Relaxed surfaces of Cu21IrRh6Mg14 (P-1)

Miller indices refer to the conventional cell with roughly a = 8.5 Å, b = 8.5 Å, c = 8.5 Å, alpha = 96.9°, beta = 96.9°, gamma = 96.9°. A slab's termination, or an adsorbate's site, needn't be the most stable one. Unless it was free, the lattice is the bulk crystal's, which may come from another functional.

A (10-2) slab (42 Cu, 2 Ir, 28 Mg and 12 Rh atoms), relaxed in RPBE with the first 42 atoms held:
84
Lattice="8.7888 0 0 -3.4156 18.0926 0 0 0 22.5294" pbc="T T F"
Cu 0 0 9.731
Cu 4.394 0 9.731
Rh 4.509 2.575 9.741
Cu 6.785 3.842 9.736
Rh 0.281 5.115 9.712
Cu 4.675 5.182 9.725
Cu 2.532 6.419 9.725
Rh 4.774 7.776 9.682
Ir -1.708 9.046 9.731
Cu 4.942 10.404 9.698
Cu 2.841 11.673 9.738
Cu 0.698 12.911 9.737
Cu -1.412 14.251 9.726
Rh 0.864 15.518 9.721
Cu 5.257 15.578 9.683
Cu 3.132 16.856 9.687
Cu 2.241 1.237 9.775
Cu 0.116 2.515 9.779
Cu 0.431 7.689 9.764
Rh 0.6 10.317 9.78
Rh 5.092 12.978 9.75
Mg 2.404 3.798 11.249
Mg 6.948 6.447 11.165
Mg 2.661 9.008 11.246
Mg 2.957 14.202 11.245
Mg 6.595 1.312 11.261
Mg -1.603 11.558 11.284
Mg -1.272 16.725 11.318
Cu 3.988 6.423 11.74
Cu 4.534 16.789 11.706
Cu 3.687 1.179 11.797
Cu -0.557 3.801 11.769
Cu -0.274 8.906 11.832
Cu 4.242 11.567 11.777
Cu 0.017 14.127 11.761
Mg 5.531 8.969 12.22
Mg 5.271 3.804 12.289
Mg 1.08 6.289 12.277
Mg 1.302 11.492 12.292
Mg 5.862 14.136 12.254
Mg 1.598 16.686 12.292
Mg 0.726 1.155 12.373
Mg 4.027 6.497 7.372
Mg -0.202 9.063 7.421
Mg 4.308 11.696 7.371
Cu 5.624 9.117 7.624
Cu 5.213 3.974 7.705
Cu 1.156 6.538 7.68
Cu 1.473 11.496 7.703
Cu 5.843 14.125 7.692
Cu 1.635 16.811 7.701
Cu 0.762 1.193 7.772
Mg 6.547 1.354 8.286
Mg 2.344 3.771 8.309
Mg 7.033 6.402 8.268
Mg 2.728 9.069 8.303
Mg 2.877 14.268 8.314
Mg -1.217 16.758 8.324
Mg -1.527 11.65 8.382
Rh 3.14 4.987 13.615
Rh 7.456 2.397 13.73
Cu 7.511 5.044 13.735
Cu 5.446 6.334 13.699
Cu -1.14 7.556 13.692
Cu 3.276 7.632 13.738
Rh 3.297 10.201 13.684
Rh -0.868 12.705 13.747
Rh 3.688 15.356 13.737
Ir -2.763 16.645 13.736
Cu 5.184 1.15 13.794
Cu 2.96 2.401 13.833
Cu 0.899 3.716 13.802
Cu 1.126 8.873 13.824
Cu -0.994 10.163 13.824
Cu 5.665 11.466 13.808
Rh -0.494 17.897 13.849
Cu 3.574 12.8 13.901
Cu 1.446 14.014 13.856
Cu -0.642 15.308 13.903
Cu 3.844 17.957 13.863
Mg 1.229 11.455 15.104
Mg 5.863 14.173 15.075
Mg 1.62 16.619 15.09
Mg 0.738 0.976 15.158

A (10-2) slab (42 Cu, 2 Ir, 28 Mg and 12 Rh atoms), relaxed in RPBE with the first 52 atoms held:
84
Lattice="8.7888 0 0 -3.4156 18.0926 0 0 0 22.5294" pbc="T T F"
Mg 4.027 6.497 6.122
Mg 4.308 11.696 6.121
Mg -0.202 9.063 6.171
Cu 1.156 6.538 6.43
Cu 5.624 9.117 6.374
Cu 5.843 14.125 6.442
Cu 0.762 1.193 6.522
Cu 5.213 3.974 6.455
Cu 1.473 11.496 6.453
Cu 1.635 16.811 6.451
Mg 6.547 1.354 7.036
Mg 7.033 6.402 7.018
Mg 2.344 3.771 7.059
Mg 2.728 9.069 7.053
Mg -1.527 11.65 7.132
Mg 2.877 14.268 7.064
Mg -1.217 16.758 7.074
Rh 4.774 7.776 8.432
Cu 4.942 10.404 8.448
Cu 5.257 15.578 8.433
Cu 3.132 16.856 8.437
Cu 0 0 8.481
Cu 4.394 0 8.481
Cu 2.241 1.237 8.525
Cu 0.116 2.515 8.529
Rh 4.509 2.575 8.491
Cu 6.785 3.842 8.486
Rh 0.281 5.115 8.462
Cu 4.675 5.182 8.475
Cu 2.532 6.419 8.475
Cu 0.431 7.689 8.514
Ir -1.708 9.046 8.481
Rh 0.6 10.317 8.53
Cu 2.841 11.673 8.488
Cu 0.698 12.911 8.487
Rh 5.092 12.978 8.5
Cu -1.412 14.251 8.476
Rh 0.864 15.518 8.471
Mg 6.948 6.447 9.915
Mg 6.595 1.312 10.011
Mg 2.404 3.798 9.999
Mg 2.661 9.008 9.996
Mg -1.603 11.558 10.034
Mg 2.957 14.202 9.995
Mg -1.272 16.725 10.068
Cu 3.687 1.179 10.547
Cu -0.557 3.801 10.519
Cu 3.988 6.423 10.49
Cu 4.242 11.567 10.527
Cu 0.017 14.127 10.511
Cu 4.534 16.789 10.456
Cu -0.274 8.906 10.582
Mg 1.32 11.515 10.939
Mg 5.869 14.148 10.924
Mg 1.612 16.682 10.915
Mg 0.715 1.153 11.004
Mg 1.078 6.245 11.127
Mg 5.513 8.967 11.085
Mg 5.235 3.737 11.178
Rh 3.137 4.983 12.389
Cu -1.14 7.546 12.447
Rh 3.28 10.201 12.423
Cu 5.183 1.126 12.543
Rh 7.459 2.378 12.466
Cu 7.508 5.028 12.497
Cu 5.443 6.325 12.458
Cu 3.275 7.629 12.498
Rh -0.872 12.698 12.473
Rh 3.688 15.343 12.456
Ir -2.762 16.633 12.468
Cu 2.957 2.387 12.586
Cu 0.898 3.694 12.555
Cu 1.12 8.865 12.574
Cu -1.001 10.157 12.571
Cu 5.659 11.464 12.561
Cu 3.567 12.794 12.64
Cu 1.444 14.006 12.586
Cu -0.645 15.298 12.642
Rh -0.496 17.884 12.565
Cu 3.847 17.943 12.602
Mg 0.743 0.982 13.839
Mg 1.219 11.455 13.795
Mg 5.859 14.153 13.775
Mg 1.617 16.602 13.763

A (10-2) slab (42 Cu, 2 Ir, 28 Mg and 12 Rh atoms), relaxed in RPBE with the first 46 atoms held:
84
Lattice="8.7888 0 0 -3.4156 18.0926 0 0 0 22.5294" pbc="T T F"
Mg 0.738 0.976 6.121
Mg 1.229 11.455 6.176
Mg 5.863 14.173 6.204
Mg 1.62 16.619 6.19
Cu 2.96 2.401 7.447
Cu 3.574 12.8 7.379
Cu 1.446 14.014 7.424
Cu -0.642 15.308 7.377
Rh -0.494 17.897 7.431
Cu 3.844 17.957 7.417
Cu 5.184 1.15 7.486
Rh 7.456 2.397 7.549
Cu 0.899 3.716 7.477
Cu 7.511 5.044 7.544
Cu 3.276 7.632 7.541
Cu 1.126 8.873 7.455
Cu -0.994 10.163 7.455
Cu 5.665 11.466 7.471
Rh -0.868 12.705 7.533
Rh 3.688 15.356 7.543
Ir -2.763 16.645 7.544
Cu 5.446 6.334 7.581
Cu -1.14 7.556 7.587
Rh 3.297 10.201 7.595
Rh 3.14 4.987 7.665
Mg 0.726 1.155 8.906
Mg 5.271 3.804 8.991
Mg 1.08 6.289 9.002
Mg 1.302 11.492 8.987
Mg 5.862 14.136 9.025
Mg 1.598 16.686 8.987
Mg 5.531 8.969 9.059
Cu -0.274 8.906 9.448
Cu 3.687 1.179 9.482
Cu -0.557 3.801 9.51
Cu 3.988 6.423 9.539
Cu 4.242 11.567 9.502
Cu 0.017 14.127 9.519
Cu 4.534 16.789 9.573
Mg 6.595 1.312 10.019
Mg 2.404 3.798 10.03
Mg 2.661 9.008 10.033
Mg -1.603 11.558 9.995
Mg 2.957 14.202 10.034
Mg -1.272 16.725 9.962
Mg 6.948 6.447 10.115
Cu 8.775 0.008 11.537
Cu 2.23 1.258 11.537
Rh 4.523 2.588 11.53
Rh 0.286 5.13 11.548
Cu 4.703 5.179 11.54
Cu 0.446 7.691 11.505
Rh 0.599 10.34 11.501
Cu 2.835 11.696 11.524
Rh 0.877 15.542 11.521
Cu 4.394 0.025 11.582
Cu 0.116 2.54 11.592
Cu 6.796 3.853 11.611
Cu 2.529 6.393 11.555
Rh 4.76 7.763 11.594
Ir 7.069 9.03 11.583
Cu 4.938 10.386 11.566
Cu 0.706 12.931 11.609
Rh 5.102 12.991 11.553
Cu -1.397 14.283 11.616
Cu 3.134 16.885 11.597
Cu 5.269 15.591 11.666
Mg -1.532 11.643 12.897
Mg 6.545 1.359 13.002
Mg 2.347 3.778 12.975
Mg 7.035 6.415 13.01
Mg 2.726 9.065 12.973
Mg 2.888 14.284 12.962
Mg -1.202 16.775 12.96
Cu 0.753 1.142 13.535
Cu 5.184 3.978 13.589
Cu 1.155 6.542 13.598
Cu 1.487 11.484 13.588
Cu 5.842 14.106 13.629
Cu 1.637 16.796 13.577
Cu 5.595 9.107 13.664
Mg 4.017 6.49 13.909
Mg -0.191 9.059 13.857
Mg 4.301 11.69 13.903

A (10-2) slab with C added as an adsorbate (1 C, 42 Cu, 2 Ir, 28 Mg and 12 Rh atoms), relaxed in RPBE with the first 52 atoms held:
85
Lattice="8.7888 0 0 -3.4156 18.0926 0 0 0 22.5294" pbc="T T F"
Mg 4.027 6.497 6.122
Mg 4.308 11.696 6.121
Mg -0.202 9.063 6.171
Cu 1.156 6.538 6.43
Cu 5.624 9.117 6.374
Cu 5.843 14.125 6.442
Cu 0.762 1.193 6.522
Cu 5.213 3.974 6.455
Cu 1.473 11.496 6.453
Cu 1.635 16.811 6.451
Mg 6.547 1.354 7.036
Mg 7.033 6.402 7.018
Mg 2.344 3.771 7.059
Mg 2.728 9.069 7.053
Mg -1.527 11.65 7.132
Mg 2.877 14.268 7.064
Mg -1.217 16.758 7.074
Rh 4.774 7.776 8.432
Cu 4.942 10.404 8.448
Cu 5.257 15.578 8.433
Cu 3.132 16.856 8.437
Cu 0 0 8.481
Cu 4.394 0 8.481
Cu 2.241 1.237 8.525
Cu 0.116 2.515 8.529
Rh 4.509 2.575 8.491
Cu 6.785 3.842 8.486
Rh 0.281 5.115 8.462
Cu 4.675 5.182 8.475
Cu 2.532 6.419 8.475
Cu 0.431 7.689 8.514
Ir -1.708 9.046 8.481
Rh 0.6 10.317 8.53
Cu 2.841 11.673 8.488
Cu 0.698 12.911 8.487
Rh 5.092 12.978 8.5
Cu -1.412 14.251 8.476
Rh 0.864 15.518 8.471
Mg 6.948 6.447 9.915
Mg 6.595 1.312 10.011
Mg 2.404 3.798 9.999
Mg 2.661 9.008 9.996
Mg -1.603 11.558 10.034
Mg 2.957 14.202 9.995
Mg -1.272 16.725 10.068
Cu 3.687 1.179 10.547
Cu -0.557 3.801 10.519
Cu 3.988 6.423 10.49
Cu 4.242 11.567 10.527
Cu 0.017 14.127 10.511
Cu 4.534 16.789 10.456
Cu -0.274 8.906 10.582
Mg 1.313 11.508 10.937
Mg 5.873 14.132 10.924
Mg 1.625 16.678 10.911
Mg 0.726 1.16 10.977
Mg 1.08 6.248 11.118
Mg 5.507 8.957 11.072
Mg 5.252 3.763 11.159
Rh 3.153 5.008 12.395
Cu -1.14 7.536 12.447
Rh 3.256 10.185 12.418
Rh 3.635 15.292 12.431
Cu 5.236 1.221 12.543
Cu 2.99 2.446 12.547
Rh 7.515 2.376 12.475
Cu 7.509 5.021 12.507
Cu 5.452 6.332 12.46
Cu 3.28 7.63 12.5
Rh -0.902 12.675 12.458
Cu 0.919 3.728 12.564
Cu 1.11 8.835 12.581
Cu -1.005 10.135 12.581
Cu 5.641 11.412 12.569
Cu 3.536 12.747 12.646
Cu 1.42 13.954 12.577
Ir -2.878 16.53 12.621
Cu 3.812 17.942 12.563
Cu -0.624 15.252 12.74
Rh -0.332 17.953 12.686
C -1.418 16.85 13.729
Mg 0.741 1.018 13.8
Mg 1.181 11.439 13.8
Mg 5.777 13.979 13.785
Mg 1.733 16.56 13.792

A (10-2) slab with C added as an adsorbate (1 C, 42 Cu, 2 Ir, 28 Mg and 12 Rh atoms), relaxed in RPBE with the first 52 atoms held:
85
Lattice="8.7888 0 0 -3.4156 18.0926 0 0 0 22.5294" pbc="T T F"
Mg 4.027 6.497 6.122
Mg 4.308 11.696 6.121
Mg -0.202 9.063 6.171
Cu 1.156 6.538 6.43
Cu 5.624 9.117 6.374
Cu 5.843 14.125 6.442
Cu 0.762 1.193 6.522
Cu 5.213 3.974 6.455
Cu 1.473 11.496 6.453
Cu 1.635 16.811 6.451
Mg 6.547 1.354 7.036
Mg 7.033 6.402 7.018
Mg 2.344 3.771 7.059
Mg 2.728 9.069 7.053
Mg -1.527 11.65 7.132
Mg 2.877 14.268 7.064
Mg -1.217 16.758 7.074
Rh 4.774 7.776 8.432
Cu 4.942 10.404 8.448
Cu 5.257 15.578 8.433
Cu 3.132 16.856 8.437
Cu 0 0 8.481
Cu 4.394 0 8.481
Cu 2.241 1.237 8.525
Cu 0.116 2.515 8.529
Rh 4.509 2.575 8.491
Cu 6.785 3.842 8.486
Rh 0.281 5.115 8.462
Cu 4.675 5.182 8.475
Cu 2.532 6.419 8.475
Cu 0.431 7.689 8.514
Ir -1.708 9.046 8.481
Rh 0.6 10.317 8.53
Cu 2.841 11.673 8.488
Cu 0.698 12.911 8.487
Rh 5.092 12.978 8.5
Cu -1.412 14.251 8.476
Rh 0.864 15.518 8.471
Mg 6.948 6.447 9.915
Mg 6.595 1.312 10.011
Mg 2.404 3.798 9.999
Mg 2.661 9.008 9.996
Mg -1.603 11.558 10.034
Mg 2.957 14.202 9.995
Mg -1.272 16.725 10.068
Cu 3.687 1.179 10.547
Cu -0.557 3.801 10.519
Cu 3.988 6.423 10.49
Cu 4.242 11.567 10.527
Cu 0.017 14.127 10.511
Cu 4.534 16.789 10.456
Cu -0.274 8.906 10.582
Mg 1.311 11.51 10.939
Mg 5.849 14.159 10.927
Mg 1.589 16.698 10.922
Mg 0.708 1.153 11.002
Mg 1.076 6.248 11.117
Mg 5.505 8.966 11.074
Mg 5.245 3.753 11.164
Rh 3.146 4.993 12.392
Cu -1.153 7.551 12.448
Rh 3.26 10.172 12.418
Cu 5.189 1.166 12.517
Rh 7.472 2.386 12.459
Cu 7.502 5.034 12.498
Cu 5.439 6.333 12.465
Cu 3.26 7.615 12.501
Rh -0.927 12.698 12.469
Rh 3.547 15.28 12.532
Cu 2.971 2.424 12.561
Cu 0.901 3.725 12.556
Cu 1.099 8.847 12.584
Cu -1.021 10.157 12.566
Cu 5.618 11.447 12.592
Cu 3.496 12.726 12.634
Cu 1.375 13.94 12.605
Cu -0.65 15.308 12.633
Ir -2.73 16.689 12.621
Rh -0.47 17.919 12.571
Cu 3.795 17.97 12.697
C 4.565 16.356 13.706
Mg 0.806 1.121 13.847
Mg 1.164 11.427 13.802
Mg 5.842 14.088 13.78
Mg 1.537 16.618 13.804
